Relaxed structures from a DFT study of an As vacancy near the interface of Al2O3 on cation-terminated In0.5Ga0.5As(001)

They can include metastable forms and reference structures, such as a clean host or a free molecule. Learned potentials proposed many of the starting structures, and made any amorphous part.

A periodic cell (Al58As47Ga28H2In28O98, charge -2, net moment 1 μB), relaxed in HSE06:
261
Lattice="11.849 0 0 0 11.7451 0 0.4268 0.5867 31.418" pbc="T T T"
In 6.561 5.651 0.033
In 0.58 0.105 0.101
Ga 2.72 3.273 0.229
In 11.413 6.578 0.319
O 8.174 10.841 0.289
Ga 3.078 9.266 0.906
Ga 9.079 9.322 0.944
In 7.654 0.971 1.246
As 4.475 4.64 1.535
As 10.196 4.608 1.579
As 1.673 7.441 1.757
As 7.565 7.494 1.768
As 4.69 10.836 1.776
As 1.763 1.642 1.869
As 10.726 10.713 2.025
In 5.938 2.84 2.897
In 11.885 3.185 3.048
Ga 3.16 6.012 3.175
Ga 8.901 5.981 3.2
In 5.932 9.043 3.177
Ga 3.14 0.156 3.326
Ga 9.11 0.155 3.445
In 0.213 8.943 3.363
As 7.511 4.419 4.553
As 1.71 4.558 4.61
As 4.412 7.543 4.7
As 10.327 7.464 4.682
As 7.649 10.366 4.733
As 4.452 1.684 4.752
As 10.394 1.782 4.752
As 1.757 10.457 4.811
In 6.031 5.993 6.046
In 6.069 0.171 6.138
Ga 3.056 3.143 6.147
Ga 8.947 3.171 6.15
In 0.138 6.036 6.106
In 0.11 0.22 6.157
Ga 8.993 8.927 6.184
Ga 3.095 8.989 6.226
As 7.624 1.668 7.645
As 4.421 4.62 7.616
As 10.354 4.613 7.622
As 1.682 7.526 7.647
As 7.589 7.468 7.618
As 10.346 10.474 7.615
As 1.7 1.681 7.654
As 4.465 10.481 7.665
Ga 3.075 0.211 9.092
Ga 8.993 0.196 9.087
In 11.929 3.136 9.097
In 6.017 3.152 9.076
Ga 3.064 6.074 9.083
Ga 8.995 6.071 9.082
In 6.034 8.98 9.095
In 11.931 9.017 9.083
As 4.424 1.699 10.571
As 10.349 1.665 10.59
As 1.665 4.648 10.56
As 7.617 4.631 10.565
As 4.429 7.521 10.582
As 10.35 7.54 10.576
As 1.667 10.502 10.554
As 7.62 10.472 10.566
In 6.061 0.254 12.01
Ga 3.038 3.189 11.991
Ga 8.991 3.181 12.014
Ga 3.016 9.002 11.97
Ga 8.972 8.998 12.024
In 6.054 6.097 12.072
In 11.951 6.107 12.075
In 11.948 11.957 12.071
As 4.401 10.483 13.364
As 1.656 1.79 13.489
As 7.619 1.773 13.497
As 4.412 4.627 13.495
As 10.359 4.622 13.545
As 10.318 10.455 13.501
As 1.663 7.618 13.558
As 7.648 7.558 13.581
Ga 3.08 12 14.758
Ga 3.055 6.102 14.939
In 5.99 9.118 14.893
Ga 8.989 12.008 14.888
In 5.967 3.171 15.007
In 11.937 3.211 15.091
Ga 9.019 6.051 15.064
In 11.812 8.98 15.066
As 1.597 10.702 16.219
As 7.446 10.754 16.31
As 4.491 1.474 16.353
As 4.495 7.559 16.388
As 10.359 1.591 16.476
As 7.624 4.547 16.527
As 1.752 4.712 16.499
As 10.38 7.433 16.685
Ga 2.896 9.059 17.422
Ga 8.749 9.107 17.504
Ga 3.064 2.927 17.652
In 6.41 6.451 17.814
In 0.412 0.525 17.996
Ga 8.862 2.829 17.989
O 1.519 8.021 18.172
In 6.084 0.405 18.286
In 0.49 6.21 18.318
O 7.372 8.169 18.406
O 1.607 2.151 18.6
O 7.837 1.514 18.917
O 4.329 3.37 18.956
H 9.646 3.713 19.001
O 2.832 10.036 19.088
O 8.753 10.174 19.111
O 3.374 6.059 19.524
O 4.348 0.736 19.599
Al 1.364 9.013 19.604
O 5.737 10.284 19.669
O 0.719 4.657 19.778
Al 4.572 4.87 19.813
O 6.068 5.855 19.802
Al 7.228 9.319 19.767
O 11.524 9.382 19.859
O 11.631 11.808 19.902
Al 1.154 2.988 20.089
Al 10.191 10.669 20.122
Al 4.047 10.825 20.148
O 11.794 6.997 20.468
Al 4.4 2.281 20.592
Al 8.021 1.519 20.741
O 11.459 2.544 20.82
O 6.292 2.261 20.885
Al 3.106 6.85 21.009
O 2.28 8.359 20.961
O 9.582 0.525 21.09
O 2.611 2.968 21.096
O 7.202 8.241 21.204
Al 0.455 5.554 21.261
O 4.756 4.056 21.391
Al 6.208 6.743 21.373
Al 11.022 8.38 21.351
O 9.592 9.564 21.397
O 8.58 3.138 21.49
Al 11.421 0.87 21.591
O 3.182 10.673 21.78
Al 6.724 3.726 21.92
O 7.367 11.965 21.888
Al 10.301 3.328 21.954
O 2.122 5.706 21.983
O 4.561 6.962 21.982
O 4.339 1.209 22.166
O 10.945 4.961 22.237
O 1.234 0.972 22.331
Al 3.057 4.126 22.449
O 6.935 5.476 22.375
O 9.911 7.433 22.472
Al 8.511 8.59 22.512
O 0.356 9.078 22.536
Al 2.17 9.297 22.479
Al 6.016 1.102 22.622
Al 2.858 0.428 22.789
Al 9.004 11.527 22.795
O 10.887 11.456 22.967
O 11.011 2.385 23.266
O 6.545 2.716 23.35
Al 10.266 6.079 23.512
O 1.565 3.822 23.573
O 2.922 8.17 23.637
O 4.153 4.793 23.702
O 8.578 10.005 23.665
Al 1.01 2.119 23.751
Al 3.819 6.61 23.838
O 7.638 7.736 23.847
Al 11.819 10.268 23.814
O 8.892 1.196 23.926
Al 7.234 6.053 24.081
O 1.805 10.391 24.053
O 6.285 0.46 24.33
O 2.733 1.442 24.26
O 8.938 5.241 24.27
O 11.739 6.414 24.455
Al 7.387 1.795 24.579
Al 1.174 5.169 24.716
O 5.338 6.865 24.694
Al 10.302 1.74 24.946
Al 8.189 9.009 25.126
Al 2.444 9.057 25.106
O 12.081 1.457 25.2
Al 5.043 4.623 25.23
O 6.79 4.801 25.246
O 2.619 6.005 25.219
O 11.034 9.622 25.243
O 6.391 9.586 25.41
O 9.481 7.648 25.591
Al 8.539 4.197 25.744
Al 11.408 7.832 25.733
Al 3.658 1.479 25.781
O 10.258 3.423 25.816
Al 6 11.271 25.825
O 4.622 3.021 25.936
Al 5.447 8.189 25.9
O 7.876 2.55 26.021
O 4.37 11.692 26.09
O 1.266 8.38 26.203
O 3.761 8.731 26.208
O 9.731 0.554 26.307
O 1.05 4.341 26.281
O 8.615 9.786 26.724
Al 10.297 10.57 26.724
Al 0.77 1.065 26.793
O 4.511 5.376 26.848
Al 2.622 5.131 27
O 2.416 1.496 27.075
Al 11.462 3.692 27.102
O 11.13 6.631 27.083
Al 9.356 6.75 27.104
O 6.593 7.486 27.079
O 12.109 11.208 27.066
O 6.826 12.126 27.199
O 8.684 5.144 27.264
Al 8.413 1.327 27.428
Al 2.645 8.107 27.588
Al 4.836 3.683 27.712
O 11.601 2.076 27.837
O 1.923 6.482 27.956
Al 5.597 6.367 28.112
Al 7.685 8.992 28.118
O 3.095 3.817 28.165
O 10.855 9.485 28.22
O 4.926 2.113 28.442
O 4.188 7.565 28.41
O 8.576 2.746 28.505
O 6.196 4.664 28.453
Al 12.117 6.245 28.465
O 8.87 7.599 28.514
O 6.085 9.715 28.479
Al 0.444 10.387 28.587
Al 5.594 12.202 28.63
Al 3.123 1.92 28.704
Al 7.926 4.31 28.712
O 11.809 4.518 28.677
O 2.031 9.535 28.672
O 9.304 12.156 28.869
O 3.814 11.864 29.066
Al 10.779 1.29 29.234
Al 5.232 8.556 29.444
Al 10.022 8.567 29.519
O 8.5 9.669 29.616
O 11.464 7.225 29.707
O 11.89 11.696 29.741
O 6.194 7.103 29.759
Al 3.109 10.47 29.765
O 1.784 2.088 29.869
Al 0.71 3.509 29.988
Al 8.159 11.344 29.999
O 6.659 12.147 29.964
O 8.305 4.838 30.39
O 11.009 2.613 30.462
H 4.162 3.225 30.649
O 4.214 9.351 30.589
O 1.546 4.597 31.062
O 10.502 8.836 31.235
Ga 9.38 3.486 31.315
O 2.255 10.805 31.257

A periodic cell (Al58As47Ga28H2In28O98, charge -3), relaxed in HSE06:
261
Lattice="11.849 0 0 0 11.7451 0 0.4268 0.5867 31.418" pbc="T T T"
Ga 9.011 3.073 0.035
In 5.331 0.893 0.07
In 6.419 5.653 0.077
In 0.482 0.085 0.177
O 8.141 10.893 0.214
In 11.322 6.715 0.342
Ga 2.712 3.348 0.497
Ga 2.929 9.187 0.929
Ga 9.033 9.41 0.935
In 7.767 1.134 1.318
As 10.221 4.722 1.624
As 4.593 4.422 1.671
As 7.572 7.521 1.742
As 1.585 7.407 1.8
As 1.664 1.638 1.941
As 4.465 10.735 1.877
As 10.666 10.752 2.083
In 11.844 3.246 3.132
Ga 3.191 5.944 3.074
In 6.008 9.056 3.196
Ga 8.829 5.998 3.288
Ga 9.014 0.298 3.428
In 0.194 9 3.383
Ga 3.152 0.339 3.472
As 4.672 1.965 4.513
As 7.412 4.35 4.472
As 1.734 4.588 4.625
As 4.404 7.546 4.638
As 10.314 7.516 4.695
As 10.364 1.826 4.801
As 1.762 10.51 4.819
As 7.631 10.452 4.758
In 5.977 0.318 6.046
In 6.076 5.993 5.978
Ga 3.15 3.09 6.055
Ga 8.898 3.295 6.119
In 0.14 6.073 6.089
In 0.107 0.268 6.165
Ga 3.112 9.008 6.189
Ga 8.971 8.977 6.179
As 1.735 1.718 7.631
As 7.62 1.706 7.613
As 4.424 4.654 7.574
As 10.369 4.653 7.626
As 7.581 7.497 7.607
As 1.696 7.557 7.632
As 4.48 10.526 7.621
As 10.339 10.513 7.616
In 6.017 3.191 9.029
Ga 3.082 6.09 9.046
Ga 3.081 0.227 9.057
Ga 8.979 0.245 9.058
In 11.955 3.165 9.064
Ga 9.003 6.11 9.061
In 6.039 9.026 9.056
In 11.937 9.047 9.054
As 4.434 1.725 10.548
As 7.625 4.654 10.549
As 1.676 10.522 10.544
As 10.361 1.697 10.57
As 1.683 4.671 10.551
As 4.439 7.553 10.558
As 10.361 7.572 10.57
As 7.627 10.5 10.555
Ga 3.024 9.018 11.947
In 11.951 0.234 12.041
In 6.065 0.281 11.983
Ga 3.051 3.203 11.967
Ga 9.001 3.203 11.988
In 6.062 6.123 12.037
In 11.961 6.125 12.049
Ga 8.979 9.025 12.005
As 4.411 10.499 13.352
As 1.668 1.799 13.478
As 7.635 1.786 13.486
As 4.428 4.644 13.479
As 10.372 4.636 13.536
As 1.677 7.627 13.549
As 10.328 10.476 13.495
As 7.66 7.57 13.57
Ga 3.087 12.005 14.744
Ga 8.999 0.278 14.878
Ga 3.067 6.108 14.92
In 5.998 9.126 14.871
In 5.981 3.183 14.981
Ga 9.028 6.058 15.046
In 11.822 8.988 15.042
In 11.946 3.213 15.069
As 1.608 10.701 16.217
As 4.506 1.482 16.339
As 7.461 10.751 16.305
As 4.508 7.563 16.377
As 10.372 1.598 16.481
As 7.639 4.544 16.521
As 1.767 4.706 16.486
As 10.394 7.438 16.673
Ga 2.906 9.053 17.41
Ga 8.764 9.104 17.494
Ga 3.074 2.922 17.636
In 6.419 6.447 17.794
In 0.42 0.517 17.994
Ga 8.872 2.833 17.987
O 1.54 8.003 18.17
In 6.097 0.402 18.257
In 0.492 6.197 18.286
O 7.39 8.157 18.4
O 1.626 2.135 18.602
O 7.85 1.508 18.921
O 4.337 3.354 18.958
H 9.645 3.706 19.018
O 2.843 10.023 19.093
O 8.769 10.162 19.116
O 3.384 6.04 19.531
O 4.367 0.716 19.602
Al 1.381 8.995 19.595
O 5.748 10.259 19.679
O 0.727 4.639 19.766
Al 4.588 4.857 19.805
O 6.08 5.845 19.794
Al 7.24 9.303 19.755
O 11.54 9.361 19.855
O 11.663 11.786 19.921
Al 1.172 2.977 20.082
Al 10.212 10.649 20.122
Al 4.067 10.805 20.143
O 11.807 6.977 20.469
Al 4.405 2.269 20.576
Al 8.04 1.499 20.738
O 11.491 2.518 20.84
O 6.304 2.24 20.89
Al 3.117 6.831 21.013
O 2.291 8.341 20.959
O 9.599 0.502 21.097
O 2.622 2.956 21.098
Al 0.472 5.533 21.248
O 7.22 8.22 21.194
Al 11.038 8.355 21.343
O 4.775 4.042 21.387
Al 6.219 6.727 21.364
O 9.615 9.538 21.395
O 8.601 3.115 21.494
Al 11.453 0.844 21.601
O 3.208 10.652 21.794
Al 6.74 3.711 21.911
O 7.38 11.958 21.906
Al 10.322 3.3 21.962
O 2.135 5.678 21.99
O 4.576 6.946 21.985
O 4.343 1.217 22.162
O 10.975 4.932 22.236
O 1.268 0.954 22.375
O 6.957 5.457 22.36
Al 3.085 4.106 22.45
O 9.928 7.405 22.475
Al 8.525 8.562 22.495
O 0.364 9.056 22.53
Al 2.178 9.278 22.474
Al 6.023 1.113 22.603
Al 9.019 11.509 22.795
Al 2.896 12.148 22.804
O 10.905 11.438 22.973
O 11.026 2.368 23.287
O 6.566 2.709 23.345
Al 10.295 6.045 23.508
O 1.621 3.772 23.612
O 2.907 8.127 23.624
O 8.578 9.977 23.648
O 4.175 4.779 23.706
Al 1.042 2.085 23.787
Al 3.819 6.585 23.832
O 7.637 7.703 23.827
Al 11.824 10.236 23.815
O 8.896 1.159 23.946
Al 7.287 6.01 24.059
O 1.804 10.344 24.062
O 6.223 0.476 24.343
O 2.82 1.316 24.338
O 8.963 5.2 24.256
O 11.755 6.37 24.468
Al 7.39 1.784 24.577
Al 1.201 5.131 24.745
O 5.303 6.852 24.73
Al 10.318 1.737 24.961
Al 2.405 8.987 25.093
Al 8.188 8.967 25.098
O 12.104 1.454 25.224
O 2.636 5.988 25.234
O 11.028 9.588 25.234
Al 5.047 4.674 25.262
O 6.803 4.813 25.254
O 6.369 9.567 25.357
O 9.48 7.609 25.578
Al 11.397 7.792 25.736
O 10.281 3.424 25.844
Al 8.558 4.193 25.766
Al 6.122 11.25 25.827
Al 3.729 1.477 25.869
Al 5.407 8.197 25.906
O 7.903 2.55 26
O 4.645 3.045 25.959
O 1.243 8.336 26.207
O 3.728 8.773 26.203
O 9.769 0.55 26.313
O 1.078 4.318 26.315
O 4.602 11.806 26.477
O 8.588 9.77 26.671
Al 10.29 10.554 26.701
Al 0.772 1.051 26.825
O 4.512 5.383 26.892
O 2.426 1.485 27.089
Al 11.481 3.688 27.144
Al 2.628 5.12 27.06
O 11.124 6.611 27.101
Al 9.356 6.747 27.116
O 6.566 7.526 27.088
O 12.126 11.182 27.053
O 6.98 12.087 27.16
O 8.671 5.155 27.274
Al 8.462 1.355 27.423
Al 2.608 8.113 27.602
Al 4.857 3.667 27.747
O 11.597 2.066 27.859
O 1.906 6.481 27.983
Al 5.587 6.391 28.146
Al 7.612 8.99 28.061
O 3.123 3.806 28.22
O 10.8 9.512 28.201
Al 5.455 12.027 28.329
O 4.928 2.062 28.43
O 4.162 7.59 28.393
O 5.976 9.786 28.369
O 8.559 2.78 28.484
O 6.191 4.678 28.499
Al 12.098 6.251 28.511
O 8.83 7.623 28.485
Al 0.397 10.393 28.601
Al 3.116 1.892 28.737
O 11.838 4.514 28.713
O 1.977 9.521 28.682
Al 7.937 4.342 28.76
O 9.274 12.211 28.895
O 3.734 11.856 29.098
Al 10.766 1.323 29.288
Al 5.184 8.614 29.42
Al 9.947 8.606 29.497
O 8.393 9.701 29.537
O 6.188 7.189 29.737
O 11.406 7.259 29.707
O 11.857 11.704 29.74
Al 3.024 10.469 29.799
O 6.478 12.051 29.823
O 1.799 2.065 29.896
Al 0.757 3.494 30.035
Al 8.1 11.371 29.956
O 8.307 4.9 30.412
O 11.047 2.631 30.502
O 4.17 9.377 30.588
O 1.661 4.582 31.04
H 4.282 2.644 31.09
O 10.445 8.943 31.179
O 2.153 10.777 31.273

A periodic cell (Al58As47Ga28H2In28O98, net moment 1 μB), relaxed in HSE06:
261
Lattice="11.849 0 0 0 11.7451 0 0.4268 0.5867 31.418" pbc="T T T"
In 6.572 5.625 0.027
In 0.582 0.217 0.1
O 7.962 10.718 0.166
In 6.42 0.583 0.343
Ga 3.085 3.26 0.418
In 11.333 6.674 0.362
Ga 8.975 9.335 0.885
Ga 3.089 9.314 0.969
As 10.158 4.71 1.609
As 4.606 4.754 1.677
As 1.665 7.53 1.803
As 7.604 7.486 1.778
As 1.755 1.756 1.88
As 10.642 10.778 1.908
As 4.685 10.883 1.917
In 0.074 3.4 3.02
In 6.125 3.089 3.088
Ga 3.174 6.136 3.226
In 6.069 9.062 3.207
Ga 9.068 6.12 3.264
Ga 3.124 0.378 3.39
In 0.201 9.091 3.351
Ga 9.419 0.085 3.665
As 1.758 4.662 4.65
As 7.654 4.62 4.67
As 4.454 7.666 4.717
As 4.52 1.829 4.781
As 10.477 1.939 4.762
As 10.385 7.632 4.753
As 7.68 10.507 4.752
As 1.792 10.574 4.793
In 0.183 6.15 6.141
In 6.07 6.13 6.11
In 0.182 0.34 6.199
In 6.087 0.296 6.196
Ga 3.103 3.26 6.193
Ga 8.997 3.261 6.229
Ga 3.12 9.104 6.24
Ga 9.046 9.064 6.246
As 4.47 4.725 7.646
As 10.405 10.595 7.646
As 1.754 1.792 7.689
As 7.667 1.757 7.685
As 10.414 4.712 7.653
As 1.731 7.629 7.664
As 7.634 7.6 7.654
As 4.496 10.571 7.681
Ga 3.11 0.294 9.124
Ga 9.036 0.285 9.132
In 6.051 3.243 9.114
In 11.968 3.228 9.143
Ga 3.101 6.167 9.112
Ga 9.035 6.164 9.105
In 6.057 9.077 9.139
In 11.968 9.1 9.111
As 10.39 1.744 10.617
As 4.463 1.773 10.589
As 1.711 4.73 10.583
As 7.659 4.715 10.58
As 4.465 7.596 10.605
As 10.39 7.617 10.594
As 1.704 10.578 10.573
As 7.659 10.552 10.588
In 6.09 0.32 12.034
Ga 9.019 3.248 12.035
Ga 3.069 3.252 12.012
Ga 3.04 9.062 11.99
Ga 8.999 9.06 12.044
In 11.975 0.27 12.095
In 6.083 6.159 12.094
In 11.979 6.167 12.095
As 4.433 10.533 13.369
As 1.685 1.843 13.501
As 7.651 1.829 13.511
As 4.447 4.676 13.507
As 10.345 10.508 13.515
As 10.391 4.671 13.556
As 7.679 7.61 13.594
As 1.692 7.669 13.571
Ga 3.101 0.29 14.759
Ga 9.008 0.306 14.9
Ga 3.076 6.138 14.945
In 6.004 9.153 14.902
In 5.989 3.208 15.019
In 11.95 3.24 15.103
Ga 9.043 6.087 15.073
In 11.825 9.011 15.073
As 1.623 10.72 16.213
As 4.515 1.497 16.349
As 7.471 10.775 16.315
As 4.515 7.583 16.39
As 10.376 1.619 16.494
As 7.66 4.562 16.532
As 1.778 4.727 16.497
As 10.402 7.455 16.688
Ga 2.905 9.067 17.418
Ga 8.759 9.111 17.501
Ga 3.068 2.926 17.641
In 6.421 6.449 17.798
In 0.422 0.513 17.988
Ga 8.874 2.84 18.011
O 1.53 8.02 18.161
In 6.094 0.404 18.271
In 0.505 6.203 18.303
O 7.383 8.162 18.396
O 1.613 2.138 18.59
O 7.842 1.517 18.932
O 4.337 3.352 18.955
H 9.639 3.715 19.045
O 2.825 10.038 19.093
O 8.749 10.166 19.119
O 3.35 6.026 19.523
O 4.363 0.717 19.605
Al 1.363 9.007 19.589
O 5.735 10.262 19.674
O 0.705 4.626 19.766
Al 4.569 4.857 19.8
O 6.059 5.845 19.788
Al 7.222 9.303 19.754
O 11.514 9.35 19.845
O 11.65 11.772 19.908
Al 1.153 2.966 20.076
Al 10.194 10.64 20.114
Al 4.055 10.806 20.141
O 11.797 6.968 20.462
Al 4.392 2.269 20.57
Al 8.033 1.495 20.745
O 6.293 2.234 20.912
O 11.481 2.502 20.856
O 2.276 8.343 20.949
Al 3.086 6.826 21
O 9.593 0.497 21.102
O 2.61 2.939 21.078
Al 0.45 5.521 21.243
O 7.194 8.219 21.196
Al 11.018 8.346 21.331
O 4.753 4.041 21.386
Al 6.203 6.72 21.354
O 9.599 9.545 21.403
O 8.586 3.108 21.513
Al 11.445 0.816 21.579
O 3.193 10.652 21.794
Al 6.737 3.706 21.921
O 7.371 11.957 21.917
Al 10.31 3.286 21.969
O 2.115 5.672 21.996
O 4.551 6.916 21.974
O 4.325 1.229 22.169
O 10.954 4.923 22.237
O 1.246 0.941 22.371
Al 3.076 4.087 22.422
O 6.93 5.454 22.366
O 9.896 7.396 22.452
Al 8.503 8.56 22.485
O 0.345 9.044 22.52
Al 2.162 9.275 22.467
Al 6.009 1.122 22.591
Al 9.007 11.5 22.793
Al 2.882 12.15 22.784
O 10.89 11.443 22.995
O 11.007 2.388 23.322
O 6.547 2.714 23.37
Al 10.245 6.038 23.484
O 1.606 3.744 23.566
O 2.92 8.125 23.604
O 4.146 4.745 23.717
O 8.562 9.971 23.656
Al 1.012 2.07 23.774
Al 3.824 6.567 23.779
O 7.64 7.688 23.835
Al 11.797 10.21 23.81
O 8.874 1.16 23.954
Al 7.216 6.009 24.069
O 1.771 10.31 24.075
O 6.195 0.476 24.345
O 2.789 1.281 24.341
O 8.928 5.184 24.261
O 11.711 6.366 24.441
Al 7.371 1.771 24.587
Al 1.155 5.122 24.64
O 5.32 6.833 24.679
Al 10.31 1.711 24.949
Al 2.383 8.945 25.076
Al 8.19 8.943 25.087
O 12.094 1.447 25.234
Al 5.026 4.58 25.245
O 2.568 6.017 25.157
O 10.991 9.549 25.228
O 6.772 4.764 25.254
O 6.361 9.538 25.361
O 9.466 7.564 25.592
Al 8.539 4.152 25.723
Al 11.374 7.752 25.724
Al 6.09 11.219 25.792
Al 3.692 1.4 25.856
O 10.253 3.384 25.901
Al 5.393 8.164 25.858
O 4.55 2.998 26.001
O 7.874 2.513 26.054
O 1.065 4.306 26.221
O 1.215 8.327 26.212
O 3.711 8.716 26.198
O 9.749 0.509 26.293
O 4.578 11.747 26.473
O 8.572 9.705 26.689
Al 10.264 10.501 26.692
Al 0.726 0.995 26.818
O 4.425 5.367 26.82
Al 2.569 5.219 26.881
O 2.398 1.374 27.116
Al 11.537 3.645 27.133
O 11.106 6.508 27.084
Al 9.346 6.653 27.09
O 6.505 7.483 27.093
O 12.084 11.13 27.061
O 6.955 12.022 27.153
O 8.606 5.072 27.264
Al 8.43 1.276 27.4
Al 2.593 8.106 27.59
Al 4.681 3.608 27.761
O 11.584 2.02 27.878
O 1.884 6.493 27.935
Al 7.605 8.867 28.04
Al 5.477 6.362 28.115
O 2.949 3.949 28.209
O 10.795 9.428 28.198
O 4.804 1.986 28.442
O 4.128 7.583 28.437
O 6.014 9.741 28.436
Al 5.511 11.914 28.354
O 6.02 4.637 28.454
Al 12.095 6.215 28.49
O 8.824 7.488 28.483
O 8.3 2.686 28.646
Al 12.234 10.315 28.587
Al 3.141 1.459 28.741
Al 7.741 4.345 28.653
O 12.062 4.453 28.704
O 1.94 9.436 28.733
O 9.28 12.092 28.802
O 3.795 11.596 29.07
Al 10.783 1.181 29.269
Al 1.72 3.805 29.525
Al 9.968 8.485 29.479
Al 5.203 8.558 29.459
O 8.42 9.541 29.519
O 6.175 7.102 29.739
O 11.398 7.179 29.718
O 11.954 11.652 29.735
Al 8.128 11.2 29.847
O 6.565 12.01 29.815
O 1.93 2.059 29.853
Al 3.002 10.307 29.859
O 8.108 4.684 30.363
O 10.44 2.25 30.588
Ga 8.697 2.812 30.619
O 4.195 9.288 30.666
O 2.166 4.692 30.919
H 4.545 2.966 31.006
O 10.461 8.899 31.168
O 2.256 10.854 31.333
